Relaxed surfaces of In2Ti7B12 (P-6m2)

Miller indices refer to the conventional cell with roughly a = 3.0 Å, c = 53.8 Å. A slab's termination, or an adsorbate's site, needn't be the most stable one. Unless it was free, the lattice is the bulk crystal's, which may come from another functional.

A (0001) slab (24 B, 4 In and 14 Ti atoms), relaxed in r2SCAN with the first 36 atoms held:
42
Lattice="3.0402 0 0 -1.5201 2.6329 0 0 0 65.7946" pbc="T T F"
Ti 0 0 12.927
B 1.52 0.878 14.54
B 0 1.755 14.541
Ti 0 0 16.154
B 1.52 0.878 17.757
B 0 1.755 17.757
Ti 0 0 19.364
B 1.52 0.878 20.971
B 0 1.755 20.971
Ti 0 0 22.574
B 1.52 0.878 24.188
B 0 1.755 24.187
Ti 0 0 25.801
B 1.52 0.878 27.422
B 0 1.755 27.412
Ti 0 0 28.942
In 0 1.755 31.356
Ti 0 0 33.77
B 1.52 0.878 35.289
B 0 1.755 35.299
Ti 0 0 36.91
B 1.52 0.878 38.523
B 0 1.755 38.524
Ti 0 0 40.137
B 1.52 0.878 41.74
B 0 1.755 41.74
Ti 0 0 43.347
B 1.52 0.878 44.954
B 0 1.755 44.954
Ti 0 0 46.557
B 1.52 0.878 48.171
B 0 1.755 48.17
Ti 0 0 49.784
B 1.52 0.878 51.408
B 0 1.755 51.398
Ti 0 0 52.932
In 0 1.755 7.359
Ti 0 0 9.783
B 1.52 0.878 11.309
B 0 1.755 11.315
In 0 1.755 55.33
In 0 1.755 58.251

A (1 0 -1 10) slab (120 B, 20 In and 70 Ti atoms), relaxed in r2SCAN with the first 141 atoms held:
210
Lattice="3.0402 0 0 0 60.2369 0 0 0 31.2404" pbc="T T F"
Ti 1.52 10.22 11.549
B 0 8.394 11.637
B 1.52 38.416 11.591
Ti 1.52 47.185 11.949
B 0 49.027 11.868
B 0 1.076 11.984
Ti 0 17.105 11.967
B 0 45.35 12.033
B 1.52 15.341 12.086
Ti 1.52 59.479 12.068
B 0 57.646 12.154
B 1.52 8.011 12.427
B 0 38.032 12.38
Ti 0 6.182 12.514
Ti 1.52 36.207 12.469
B 1.52 4.353 12.601
B 0 34.373 12.553
In 0 22.83 12.798
B 1.52 44.967 12.823
In 1.52 52.948 12.798
B 0 14.966 12.88
Ti 0 43.132 12.907
B 1.52 57.253 12.939
B 0 11.287 13.043
Ti 1.52 13.122 12.959
B 1.52 41.307 12.995
Ti 0 55.503 13.064
B 1.52 33.988 13.342
Ti 1.52 50.01 13.322
B 0 3.969 13.39
Ti 0 32.154 13.426
B 0 48.25 13.442
Ti 1.52 2.144 13.479
B 1.52 30.318 13.51
B 0 0.31 13.563
B 1.52 10.905 13.833
In 1.52 18.906 13.818
B 0 40.923 13.785
Ti 0 9.069 13.917
Ti 1.52 39.094 13.872
B 1.52 7.243 14.006
B 0 37.265 13.959
In 0 25.603 14.146
B 1.52 47.876 14.236
Ti 1.52 15.954 14.335
B 0 29.926 14.295
Ti 0 46.034 14.317
Ti 1.52 28.171 14.418
B 1.52 44.199 14.401
Ti 0 58.328 14.437
B 1.52 60.162 14.352
B 0 14.191 14.454
B 1.52 56.495 14.522
B 1.52 36.881 14.748
B 0 6.86 14.795
Ti 0 35.056 14.837
Ti 1.52 5.031 14.882
B 1.52 33.222 14.921
B 0 3.202 14.969
B 1.52 13.816 15.248
In 1.52 21.679 15.166
B 0 43.817 15.191
In 0 51.797 15.166
Ti 0 11.972 15.327
Ti 1.52 41.982 15.275
B 0 56.102 15.307
B 1.52 10.136 15.411
B 0 40.156 15.363
Ti 1.52 54.352 15.432
B 0 32.837 15.71
Ti 0 48.859 15.69
Ti 0 0.993 15.847
B 1.52 2.818 15.758
Ti 1.52 31.003 15.794
B 1.52 47.1 15.81
B 0 29.168 15.878
B 1.52 59.396 15.931
B 0 9.754 16.201
In 0 17.755 16.186
Ti 0 37.944 16.24
B 1.52 39.773 16.153
Ti 1.52 7.918 16.285
B 1.52 36.115 16.327
B 0 6.093 16.374
In 1.52 24.452 16.514
B 0 46.725 16.604
Ti 0 14.803 16.704
B 1.52 28.775 16.663
Ti 1.52 44.884 16.685
B 0 59.011 16.72
B 1.52 13.04 16.822
Ti 0 27.02 16.786
B 0 43.048 16.769
Ti 1.52 57.177 16.805
B 0 55.345 16.89
B 0 35.731 17.116
Ti 0 3.88 17.25
B 1.52 5.709 17.163
Ti 1.52 33.905 17.205
B 1.52 2.051 17.337
B 0 32.071 17.289
In 0 20.528 17.534
In 1.52 50.647 17.534
B 0 12.665 17.616
Ti 0 40.831 17.643
B 1.52 42.666 17.559
Ti 1.52 10.821 17.696
B 1.52 39.005 17.732
B 1.52 54.951 17.675
B 0 8.985 17.779
Ti 0 53.201 17.8
B 0 1.667 18.126
B 1.52 31.686 18.078
Ti 1.52 47.708 18.058
B 1.52 28.017 18.246
Ti 0 29.852 18.162
B 0 45.949 18.179
Ti 1.52 60.079 18.215
B 0 58.245 18.3
B 0 38.622 18.521
B 1.52 8.603 18.569
In 1.52 16.604 18.555
Ti 1.52 36.793 18.608
B 1.52 4.942 18.742
Ti 0 6.767 18.653
B 0 34.964 18.695
In 0 23.302 18.882
B 0 27.624 19.031
B 1.52 45.575 18.972
Ti 1.52 13.652 19.072
B 1.52 41.897 19.137
Ti 0 43.733 19.053
B 1.52 57.86 19.088
Ti 1.52 25.87 19.154
Ti 0 56.026 19.173
B 1.52 54.194 19.258
B 0 4.559 19.531
B 1.52 34.58 19.484
Ti 1.52 2.729 19.618
Ti 0 32.755 19.573
B 1.52 30.92 19.657
B 1.52 17.427 7.605
B 0 17.212 8.06
Ti 1.52 15.278 8.273
B 0 13.603 8.396
B 1.52 13.134 9.004
B 0 50.376 8.969
Ti 0 11.311 9.225
B 1.52 9.629 9.34
B 1.52 50.16 9.418
Ti 1.52 18.221 9.639
Ti 0 48.211 9.621
B 0 16.447 9.702
B 1.52 46.528 9.737
B 0 9.127 9.96
Ti 1.52 7.292 10.199
B 0 5.598 10.303
B 0 46.062 10.359
B 1.52 16.075 10.505
Ti 0 14.248 10.632
Ti 1.52 44.234 10.591
B 1.52 12.405 10.655
B 0 42.548 10.701
B 1.52 5.093 10.919
Ti 0 51.148 11.006
B 1.52 49.384 11.053
Ti 0 3.252 11.167
In 0 20.23 11.168
B 1.52 1.565 11.303
B 1.52 42.041 11.321
B 0 12.034 11.455
Ti 0 40.179 11.546
B 0 0.911 19.811
B 0 41.429 19.825
In 1.52 19.306 20.022
Ti 1.52 39.722 19.956
In 0 49.495 19.956
Ti 1.52 52.047 20.149
B 0 53.801 20.061
B 0 37.88 20.205
B 1.52 0.401 20.423
Ti 0 46.602 20.365
Ti 1.52 28.705 20.491
B 0 30.545 20.465
Ti 0 58.948 20.53
B 0 26.88 20.625
B 1.52 37.373 20.819
B 1.52 57.111 20.774
Ti 0 35.675 20.926
In 0 15.313 21.075
B 1.52 33.833 21.163
In 1.52 22.099 21.4
B 1.52 26.483 21.416
B 0 56.609 21.392
Ti 0 24.71 21.494
Ti 1.52 54.914 21.497
B 0 53.061 21.691
B 0 33.327 21.78
Ti 1.52 31.634 21.89
B 0 29.788 22.125
B 1.52 52.529 22.327
In 1.52 48.299 22.383
In 0 18.159 22.575
Ti 0 50.982 22.565
B 1.52 29.287 22.733
Ti 0 27.6 22.846
B 1.52 25.74 23.041
B 0 25.221 23.673
Ti 1.52 23.67 23.922
In 0 20.998 23.963

A (10-19) slab (120 B, 20 In and 70 Ti atoms), relaxed in r2SCAN with the first 140 atoms held:
210
Lattice="3.0402 0 0 1.5201 59.1335 0 0 0 30.9899" pbc="T T F"
B 3.04 38.586 11.559
Ti 3.04 3.825 11.682
B 3.04 12.593 11.686
Ti 1.52 36.765 11.721
B 1.52 45.533 11.724
B 1.52 1.996 11.84
Ti 1.52 10.762 11.843
B 3.04 34.936 11.879
Ti 3.04 43.703 11.881
B 3.04 8.942 12.004
Ti 3.04 17.658 11.985
B 1.52 41.882 12.043
Ti 1.52 50.591 12.021
B 1.52 15.901 12.175
B 3.04 48.838 12.212
B 3.04 1.643 12.644
In 3.04 23.412 12.586
B 1.52 34.583 12.682
B 1.52 8.59 12.809
Ti 3.04 32.754 12.84
B 3.04 41.531 12.847
Ti 3.04 58.947 12.802
Ti 3.04 6.766 12.969
B 3.04 15.558 12.983
B 1.52 30.923 12.997
Ti 1.52 39.707 13.007
B 1.52 48.496 13.02
B 1.52 57.12 12.96
B 1.52 4.942 13.129
Ti 1.52 13.719 13.136
B 3.04 37.883 13.168
Ti 3.04 46.659 13.174
B 3.04 11.888 13.293
B 1.52 44.828 13.332
In 1.52 19.532 13.763
In 3.04 26.237 13.822
B 3.04 30.563 13.798
In 3.04 52.451 13.792
B 3.04 56.758 13.76
B 3.04 4.59 13.933
Ti 1.52 28.814 13.991
B 1.52 37.531 13.971
Ti 1.52 55.015 13.955
Ti 1.52 2.77 14.095
B 1.52 11.538 14.098
Ti 3.04 35.71 14.133
B 3.04 44.478 14.136
B 3.04 0.941 14.253
Ti 3.04 9.707 14.255
B 1.52 33.881 14.291
Ti 1.52 42.648 14.294
B 1.52 7.887 14.417
Ti 1.52 16.603 14.398
Ti 3.04 49.536 14.433
B 3.04 40.827 14.455
B 3.04 14.846 14.587
B 1.52 47.783 14.624
In 1.52 22.357 14.998
B 1.52 0.588 15.056
B 3.04 33.528 15.094
B 3.04 7.535 15.221
Ti 1.52 57.892 15.214
Ti 1.52 31.699 15.252
B 1.52 40.476 15.26
Ti 1.52 5.711 15.381
B 1.52 14.503 15.395
B 3.04 29.868 15.41
Ti 3.04 38.652 15.42
B 3.04 47.441 15.432
B 3.04 56.065 15.372
B 3.04 3.887 15.541
Ti 3.04 12.664 15.548
B 1.52 36.828 15.58
Ti 1.52 45.604 15.587
B 1.52 10.833 15.705
B 3.04 43.773 15.744
In 3.04 18.477 16.175
In 1.52 25.182 16.234
B 1.52 29.508 16.21
In 1.52 51.396 16.204
B 1.52 55.703 16.172
B 1.52 3.535 16.345
Ti 3.04 27.759 16.403
B 3.04 36.475 16.384
Ti 3.04 53.96 16.368
Ti 3.04 1.715 16.507
B 3.04 10.483 16.51
Ti 1.52 34.655 16.546
B 1.52 43.423 16.549
Ti 1.52 8.652 16.667
B 3.04 32.826 16.703
Ti 3.04 41.593 16.706
B 3.04 59.019 16.665
B 3.04 6.832 16.829
Ti 3.04 15.548 16.81
Ti 1.52 48.481 16.845
B 1.52 39.772 16.868
B 1.52 13.791 16.999
B 3.04 46.728 17.036
In 3.04 21.302 17.411
B 1.52 32.473 17.507
B 1.52 58.666 17.468
B 1.52 6.48 17.633
Ti 3.04 56.837 17.626
Ti 3.04 30.644 17.665
B 3.04 39.421 17.672
Ti 3.04 4.656 17.793
B 3.04 13.448 17.807
B 1.52 28.813 17.822
Ti 1.52 37.596 17.832
B 1.52 46.386 17.845
B 1.52 55.01 17.785
B 1.52 2.832 17.953
Ti 1.52 11.609 17.96
B 3.04 35.773 17.992
Ti 3.04 44.549 17.999
B 3.04 9.778 18.118
B 1.52 42.718 18.156
In 1.52 17.422 18.587
In 3.04 24.127 18.646
B 3.04 28.452 18.622
In 3.04 50.341 18.617
B 3.04 54.648 18.585
B 3.04 2.48 18.757
Ti 1.52 26.704 18.815
B 1.52 35.42 18.796
Ti 1.52 52.905 18.78
Ti 1.52 0.66 18.919
B 1.52 9.428 18.922
Ti 3.04 33.6 18.958
B 3.04 42.368 18.961
Ti 3.04 7.597 19.08
B 1.52 31.771 19.116
Ti 1.52 40.537 19.118
B 1.52 57.964 19.077
B 1.52 5.776 19.241
Ti 1.52 14.493 19.222
B 3.04 38.717 19.28
Ti 3.04 47.426 19.257
B 1.52 45.673 19.449
B 1.52 17.811 7.615
B 3.04 17.615 8.077
Ti 1.52 15.691 8.367
B 3.04 14.023 8.558
B 1.52 46.754 8.739
B 1.52 13.579 9.186
B 3.04 46.485 9.184
Ti 3.04 11.768 9.481
Ti 1.52 44.607 9.517
Ti 1.52 18.684 9.616
B 1.52 10.091 9.659
B 3.04 16.914 9.748
B 3.04 42.958 9.707
B 1.52 49.74 10.03
B 3.04 9.616 10.3
B 1.52 42.511 10.352
Ti 1.52 7.795 10.61
B 1.52 16.574 10.566
B 3.04 49.596 10.552
Ti 3.04 40.705 10.655
B 3.04 6.111 10.779
Ti 3.04 14.756 10.765
Ti 1.52 47.675 10.776
B 1.52 12.917 10.866
B 1.52 39.042 10.857
B 3.04 45.839 10.882
In 3.04 20.75 11.063
B 1.52 5.626 11.409
B 3.04 5.313 19.944
In 1.52 20.181 19.945
B 3.04 31.429 19.938
B 3.04 57.623 19.9
Ti 1.52 29.593 20.037
B 1.52 38.282 19.988
Ti 1.52 55.787 20.001
Ti 1.52 3.637 20.15
B 3.04 27.773 20.244
Ti 3.04 36.579 20.186
B 3.04 53.972 20.208
Ti 1.52 43.559 20.268
B 3.04 45.314 20.268
B 3.04 1.803 20.463
B 1.52 34.747 20.504
B 1.52 53.604 21.016
B 1.52 1.324 21.101
B 1.52 27.408 21.051
B 3.04 34.267 21.141
In 1.52 49.289 21.08
In 3.04 16.23 21.158
In 1.52 23.027 21.21
Ti 3.04 25.64 21.201
Ti 3.04 51.852 21.171
Ti 1.52 32.577 21.317
Ti 1.52 58.769 21.28
B 3.04 30.741 21.626
Ti 1.52 46.404 21.619
B 3.04 56.936 21.592
B 1.52 56.458 22.218
B 1.52 30.264 22.255
Ti 3.04 28.582 22.435
Ti 3.04 54.775 22.401
In 3.04 19.134 22.54
B 1.52 26.732 22.705
B 1.52 52.928 22.674
B 3.04 52.421 23.328
B 3.04 26.239 23.357
In 3.04 48.185 23.548
Ti 1.52 50.882 23.625
Ti 1.52 24.698 23.667
In 3.04 22.029 23.813

A (10-18) slab (120 B, 20 In and 70 Ti atoms), relaxed in r2SCAN with the first 144 atoms held:
210
Lattice="3.0402 0 0 0 58.1285 0 0 0 31.8435" pbc="T T F"
B 1.52 49.056 11.75
B 0 13.129 11.907
B 0 42.09 11.867
B 1.52 6.18 12.03
Ti 0 18.202 11.996
Ti 0 47.227 11.981
Ti 1.52 11.306 12.14
Ti 1.52 40.274 12.102
B 0 57.342 12.147
B 1.52 45.405 12.214
Ti 0 4.368 12.267
B 1.52 16.454 12.258
B 0 38.458 12.338
B 0 9.494 12.377
In 0 23.976 12.357
In 0 53.04 12.357
Ti 1.52 55.608 12.414
B 1.52 2.547 12.501
B 1.52 31.498 12.457
B 0 45.088 13.032
B 0 16.145 13.079
Ti 0 50.154 13.119
B 1.52 9.176 13.195
B 1.52 38.14 13.156
B 0 2.228 13.318
Ti 1.52 14.314 13.309
B 0 31.171 13.271
Ti 1.52 43.266 13.265
Ti 0 7.36 13.43
Ti 0 36.328 13.393
B 1.52 48.41 13.382
B 0 12.491 13.542
In 0 26.85 13.475
Ti 1.52 29.432 13.537
B 0 41.454 13.502
Ti 1.52 0.407 13.552
B 1.52 34.507 13.627
B 1.52 5.544 13.666
In 1.52 20.148 13.694
B 0 56.716 13.786
B 0 48.102 14.204
B 1.52 41.136 14.321
B 1.52 12.175 14.361
Ti 1.52 17.248 14.45
B 0 34.187 14.444
Ti 1.52 46.273 14.435
B 0 5.226 14.484
Ti 0 10.352 14.594
Ti 0 39.32 14.556
B 1.52 56.388 14.601
Ti 1.52 3.414 14.721
B 0 15.5 14.712
Ti 1.52 32.366 14.678
B 0 44.45 14.668
B 1.52 8.54 14.831
In 1.52 23.022 14.811
B 1.52 37.504 14.792
In 1.52 52.086 14.811
B 0 30.544 14.911
Ti 0 54.654 14.868
B 0 1.593 14.955
B 1.52 15.191 15.533
B 1.52 44.134 15.486
B 0 8.222 15.649
B 0 37.186 15.61
Ti 1.52 49.2 15.573
B 1.52 30.216 15.725
Ti 0 42.312 15.719
B 1.52 1.274 15.772
Ti 0 13.36 15.763
Ti 1.52 35.374 15.847
B 0 47.456 15.836
Ti 1.52 6.406 15.884
In 1.52 25.896 15.929
B 1.52 11.537 15.996
Ti 0 28.478 15.991
B 1.52 40.5 15.956
Ti 0 57.581 16.006
B 0 4.59 16.12
In 0 19.194 16.148
B 0 33.553 16.08
B 1.52 55.762 16.24
B 1.52 47.148 16.658
B 0 11.221 16.815
B 0 40.182 16.775
B 1.52 4.272 16.938
Ti 0 16.294 16.904
B 1.52 33.233 16.898
Ti 0 45.319 16.889
Ti 1.52 9.398 17.048
Ti 1.52 38.366 17.01
Ti 0 31.412 17.132
B 1.52 43.496 17.122
B 0 55.434 17.055
Ti 0 2.46 17.175
B 1.52 14.546 17.166
B 0 36.55 17.246
B 0 7.586 17.285
In 0 22.068 17.265
In 0 51.132 17.265
Ti 1.52 53.7 17.322
B 1.52 0.639 17.409
B 1.52 29.589 17.365
B 0 43.18 17.94
B 0 14.237 17.987
Ti 0 48.246 18.027
B 1.52 7.268 18.103
B 1.52 36.232 18.064
B 0 0.32 18.226
Ti 1.52 12.406 18.217
B 0 29.262 18.179
Ti 1.52 41.358 18.173
Ti 0 5.452 18.338
Ti 0 34.42 18.301
B 1.52 46.502 18.29
In 0 24.942 18.383
Ti 1.52 27.524 18.445
B 0 39.545 18.41
B 0 10.583 18.45
B 1.52 32.598 18.534
Ti 1.52 56.627 18.46
B 1.52 3.636 18.574
In 1.52 18.24 18.602
B 0 54.808 18.694
B 0 46.194 19.112
B 1.52 39.228 19.228
B 1.52 10.267 19.269
Ti 1.52 44.365 19.342
B 0 3.318 19.392
Ti 1.52 15.34 19.358
B 0 32.279 19.352
Ti 0 8.444 19.502
Ti 0 37.412 19.464
B 1.52 54.48 19.509
Ti 1.52 1.506 19.629
Ti 1.52 30.458 19.585
B 0 42.542 19.576
B 1.52 6.632 19.739
In 1.52 21.114 19.719
B 1.52 35.596 19.7
In 1.52 50.178 19.719
B 0 28.635 19.819
Ti 0 52.746 19.776
B 0 57.814 19.863
B 1.52 18.174 7.625
B 0 17.999 8.094
Ti 1.52 16.085 8.462
B 0 14.426 8.722
B 1.52 50.164 8.75
B 0 49.986 9.216
B 1.52 14.008 9.368
Ti 1.52 19.131 9.59
Ti 1.52 48.061 9.577
Ti 0 12.21 9.738
B 0 17.367 9.792
B 0 46.392 9.829
B 1.52 10.542 9.987
B 1.52 45.979 10.489
B 0 10.092 10.648
B 1.52 17.06 10.623
Ti 1.52 51.099 10.718
Ti 0 15.252 10.897
In 0 21.262 10.94
Ti 0 44.177 10.87
B 0 49.346 10.909
Ti 1.52 8.275 11.038
B 1.52 13.418 11.074
B 1.52 42.523 11.147
B 0 6.613 11.31
B 1.52 57.595 11.616
B 1.52 42.136 20.299
Ti 1.52 47.337 20.41
B 0 6.199 20.461
B 0 35.293 20.536
B 1.52 28.299 20.617
Ti 0 40.442 20.565
Ti 1.52 4.535 20.731
Ti 1.52 33.471 20.713
B 1.52 57.519 20.695
In 1.52 23.919 20.944
Ti 0 55.671 20.875
Ti 0 26.557 20.952
B 0 31.668 20.991
B 1.52 38.632 20.968
B 0 2.718 21.124
In 0 17.157 21.209
B 1.52 53.879 21.157
B 0 38.18 21.623
B 1.52 2.264 21.785
B 1.52 31.361 21.815
Ti 1.52 36.497 21.863
Ti 0 0.591 22.029
Ti 0 29.512 21.995
B 0 53.548 21.984
B 0 34.682 22.247
Ti 1.52 51.834 22.168
B 1.52 27.721 22.287
In 0 49.214 22.259
In 0 20.147 22.366
B 1.52 56.913 22.401
B 1.52 34.227 22.894
B 0 27.399 23.128
Ti 0 32.562 23.143
B 0 56.474 23.056
Ti 1.52 54.838 23.232
Ti 1.52 25.672 23.303
B 1.52 30.756 23.519
In 0 23.079 23.61
B 0 30.323 24.176
Ti 1.52 28.688 24.361

A (10-17) slab (120 B, 20 In and 70 Ti atoms), relaxed in r2SCAN with the first 140 atoms held:
210
Lattice="3.0402 0 0 1.5201 57.2271 0 0 0 31.7186" pbc="T T F"
B 3.04 3.96 11.722
B 1.52 17.571 11.716
Ti 3.04 47.729 11.778
B 3.04 42.591 11.885
Ti 3.04 15.751 12.024
B 3.04 10.613 12.131
B 1.52 45.918 12.089
In 3.04 21.596 12.159
Ti 1.52 40.787 12.198
B 1.52 13.94 12.335
B 1.52 35.654 12.306
Ti 1.52 8.808 12.444
B 3.04 38.983 12.511
B 1.52 3.676 12.552
Ti 3.04 33.845 12.617
B 3.04 7.004 12.757
Ti 3.04 50.702 12.79
Ti 3.04 1.867 12.863
B 1.52 32.034 12.928
B 3.04 45.637 12.921
Ti 3.04 18.731 13.038
B 1.52 48.971 13.128
B 1.52 0.059 13.176
B 3.04 13.659 13.167
In 3.04 24.515 13.152
Ti 1.52 43.826 13.232
B 1.52 38.7 13.342
B 1.52 16.996 13.375
Ti 1.52 11.848 13.478
B 3.04 42.026 13.546
B 1.52 6.722 13.588
Ti 3.04 36.9 13.657
B 3.04 10.047 13.792
B 3.04 31.742 13.756
Ti 3.04 4.922 13.903
B 1.52 35.091 13.968
B 3.04 48.698 13.962
B 1.52 56.994 14.003
In 3.04 27.434 14.145
Ti 1.52 30.016 14.096
B 1.52 3.112 14.214
B 3.04 16.723 14.209
Ti 1.52 46.881 14.271
Ti 3.04 55.273 14.345
B 1.52 41.743 14.377
In 1.52 52.705 14.398
Ti 1.52 14.903 14.517
B 1.52 9.765 14.623
B 3.04 45.07 14.582
In 1.52 20.748 14.651
Ti 3.04 39.939 14.691
B 3.04 13.092 14.828
B 3.04 34.806 14.799
Ti 3.04 7.961 14.936
B 3.04 2.828 15.045
B 1.52 38.135 15.004
Ti 1.52 32.997 15.11
B 1.52 6.156 15.25
Ti 1.52 49.854 15.282
Ti 1.52 1.019 15.356
B 3.04 31.186 15.421
B 1.52 44.789 15.413
Ti 1.52 17.883 15.531
In 1.52 23.667 15.644
B 3.04 48.123 15.621
B 1.52 12.811 15.659
Ti 3.04 42.978 15.724
B 1.52 56.438 15.668
B 3.04 37.852 15.835
B 3.04 16.148 15.868
Ti 3.04 11 15.97
B 1.52 41.178 16.039
B 3.04 5.874 16.081
Ti 1.52 36.052 16.149
B 1.52 30.894 16.249
B 1.52 9.199 16.285
Ti 1.52 4.074 16.395
B 3.04 34.243 16.461
B 1.52 47.85 16.455
B 3.04 56.146 16.496
In 1.52 26.586 16.637
Ti 3.04 29.168 16.589
B 3.04 2.264 16.707
B 1.52 15.875 16.702
Ti 3.04 46.033 16.764
Ti 1.52 54.425 16.837
B 3.04 40.895 16.87
In 3.04 51.857 16.891
Ti 3.04 14.055 17.01
B 3.04 8.917 17.116
In 3.04 19.9 17.144
B 1.52 44.222 17.075
Ti 1.52 39.091 17.183
B 1.52 12.244 17.321
B 1.52 33.958 17.291
Ti 1.52 7.113 17.429
B 1.52 1.98 17.537
B 3.04 37.287 17.497
Ti 3.04 32.149 17.603
B 3.04 5.309 17.742
Ti 3.04 0.171 17.849
Ti 3.04 49.006 17.775
B 1.52 30.338 17.914
B 3.04 43.941 17.906
Ti 3.04 17.035 18.023
In 3.04 22.819 18.137
B 1.52 47.275 18.113
B 3.04 11.963 18.152
Ti 1.52 42.13 18.217
B 3.04 55.59 18.161
B 1.52 37.004 18.327
B 1.52 15.3 18.36
Ti 1.52 10.152 18.463
B 3.04 40.33 18.532
B 1.52 5.026 18.573
Ti 3.04 35.204 18.642
B 3.04 30.046 18.741
B 3.04 8.351 18.777
Ti 3.04 3.226 18.888
B 3.04 47.002 18.947
B 1.52 33.395 18.953
B 1.52 55.298 18.988
In 3.04 25.738 19.13
Ti 1.52 28.32 19.081
B 1.52 1.417 19.199
B 3.04 15.027 19.194
Ti 1.52 45.185 19.256
Ti 3.04 53.577 19.33
B 1.52 40.047 19.363
In 1.52 51.009 19.383
Ti 1.52 13.207 19.502
B 1.52 8.069 19.608
In 1.52 19.052 19.637
B 3.04 43.374 19.567
Ti 3.04 38.243 19.676
B 3.04 33.11 19.784
Ti 3.04 6.265 19.922
B 3.04 1.132 20.03
B 1.52 36.439 19.989
Ti 1.52 31.301 20.095
B 1.52 15.458 7.606
B 3.04 15.239 8.072
Ti 1.52 13.385 8.565
B 1.52 18.608 8.684
B 3.04 43.55 8.812
B 3.04 11.761 8.895
B 3.04 18.496 9.193
B 1.52 43.333 9.28
B 1.52 11.363 9.561
Ti 1.52 16.567 9.557
B 3.04 14.725 9.813
Ti 3.04 41.48 9.765
B 3.04 46.648 9.839
Ti 3.04 9.588 10.01
B 1.52 39.853 10.09
B 1.52 7.931 10.325
B 1.52 46.467 10.361
Ti 1.52 19.61 10.641
B 1.52 14.468 10.663
B 3.04 39.462 10.77
Ti 3.04 44.629 10.768
B 3.04 17.862 10.882
B 3.04 49.718 10.872
B 3.04 7.511 11.002
Ti 3.04 12.669 11.027
B 1.52 42.826 11.021
Ti 1.52 37.69 11.229
B 1.52 10.861 11.288
B 1.52 49.606 11.408
Ti 1.52 5.7 11.462
B 3.04 36.052 11.571
B 1.52 4.489 20.34
Ti 1.52 48.141 20.324
Ti 3.04 56.548 20.301
Ti 1.52 16.225 20.45
B 3.04 29.506 20.421
B 1.52 43.08 20.409
Ti 3.04 41.329 20.571
B 3.04 46.409 20.615
B 3.04 36.06 20.73
B 1.52 54.757 20.662
In 1.52 21.885 20.752
B 3.04 4.056 21.01
Ti 1.52 34.386 21.069
Ti 1.52 2.391 21.322
B 1.52 29.207 21.256
B 3.04 32.589 21.548
B 1.52 46.11 21.46
B 3.04 54.458 21.498
Ti 3.04 27.459 21.557
Ti 3.04 44.368 21.619
B 3.04 0.596 21.784
In 1.52 24.849 21.792
Ti 1.52 52.727 21.802
In 3.04 50.166 21.936
B 1.52 32.17 22.223
In 3.04 18.073 22.296
B 1.52 0.175 22.451
Ti 3.04 30.502 22.54
Ti 3.04 47.321 22.719
Ti 1.52 55.741 22.78
B 1.52 28.68 22.963
B 3.04 53.924 23.208
In 3.04 21.149 23.448
B 3.04 28.246 23.655
B 1.52 53.475 23.905
Ti 1.52 26.739 24.097
Ti 3.04 51.969 24.333
In 3.04 24.114 24.494
In 1.52 49.265 24.486
